Relaxed crystal structures

LuO(OH) (Pnma), relaxed in r2SCANh:
{"group": "Pnma", "cell": {"a": 7.875, "b": 3.546, "c": 5.812}, "sites": [["Lu", "4c", 0.1641, 0.25, 0.1207], ["H", "4c", 0.5044, 0.25, 0.9114], ["O", "4c", 0.3864, 0.25, 0.8724], ["O", "4c", 0.3762, 0.25, 0.3881]]}

Pb(OH)Cl (Pnma), relaxed in r2SCANh:
{"group": "Pnma", "cell": {"a": 7.139, "b": 4.045, "c": 9.734}, "sites": [["Pb", "4c", 0.2052, 0.25, 0.084], ["H", "4c", 0.792, 0.25, 0.1185], ["O", "4c", 0.8751, 0.25, 0.0406], ["Cl", "4c", 0.4362, 0.25, 0.8218]]}

HfONH (Pnma), relaxed in r2SCANh:
{"group": "Pnma", "cell": {"a": 7.832, "b": 3.411, "c": 5.594}, "sites": [["Hf", "4c", 0.1709, 0.25, 0.1343], ["H", "4c", 0.489, 0.25, 0.9122], ["N", "4c", 0.3639, 0.25, 0.8688], ["O", "4c", 0.3932, 0.25, 0.3795]]}

LuF3 (Cmcm), relaxed in r2SCANh:
{"group": "Cmcm", "cell": {"a": 3.498, "b": 7.674, "c": 6.752}, "sites": [["Lu", "4c", 0, 0.2455, 0.25], ["F", "4c", 0, 0.9473, 0.25], ["F", "8f", 0, 0.3445, 0.5649]]}

HfOF2 (Pnma), relaxed in r2SCANh:
{"group": "Pnma", "cell": {"a": 5.522, "b": 3.9, "c": 9.35}, "sites": [["Hf", "4c", 0.3015, 0.25, -0.0812], ["F", "4c", 0.0853, 0.25, 0.7423], ["F", "4c", 0.5784, 0.25, 0.4189], ["O", "4c", 0.0969, 0.25, 0.4367]]}

ThOF2 (Pnma), relaxed in r2SCANh:
{"group": "Pnma", "cell": {"a": 7.043, "b": 3.808, "c": 8.305}, "sites": [["Th", "4c", 0.2735, 0.25, -0.0121], ["F", "4c", 0.2503, 0.25, 0.6976], ["F", "4c", 0.4445, 0.25, 0.4108], ["O", "4c", 0.0718, 0.25, 0.4091]]}

HfONH (Pnma), relaxed in r2SCAN:
{"group": "Pnma", "cell": {"a": 10.582, "b": 3.384, "c": 4.13}, "sites": [["Hf", "4c", 0.1415, 0.25, -0.0294], ["H", "4c", 0.9556, 0.25, 0.464], ["N", "4c", 0.9641, 0.25, 0.2204], ["O", "4c", 0.2181, 0.25, 0.4614]]}

LuO(OH) (Pnma), relaxed in r2SCANh:
{"group": "Pnma", "cell": {"a": 11.009, "b": 3.533, "c": 4.241}, "sites": [["Lu", "4c", 0.1558, 0.25, 0.9723], ["H", "4c", 0.9606, 0.25, 0.4458], ["O", "4c", 0.9694, 0.25, 0.221], ["O", "4c", 0.2227, 0.25, 0.4724]]}

LuO(OH) (Pnma), relaxed in r2SCAN:
{"group": "Pnma", "cell": {"a": 6.039, "b": 3.702, "c": 6.635}, "sites": [["Lu", "4c", 0.2472, 0.25, 0.0941], ["H", "4c", 0.4913, 0.25, 0.7025], ["O", "4c", 0.5014, 0.25, 0.8477], ["O", "4c", 0.3638, 0.25, 0.4193]]}

LuO(OH) (Pnma), relaxed in r2SCANh:
{"group": "Pnma", "cell": {"a": 10.714, "b": 3.414, "c": 4.96}, "sites": [["Lu", "4c", 0.855, 0.25, 0.0912], ["H", "4c", 0.0952, 0.25, 0.366], ["O", "4c", 0.0642, 0.25, 0.1797], ["O", "4c", 0.1915, 0.25, 0.6624]]}
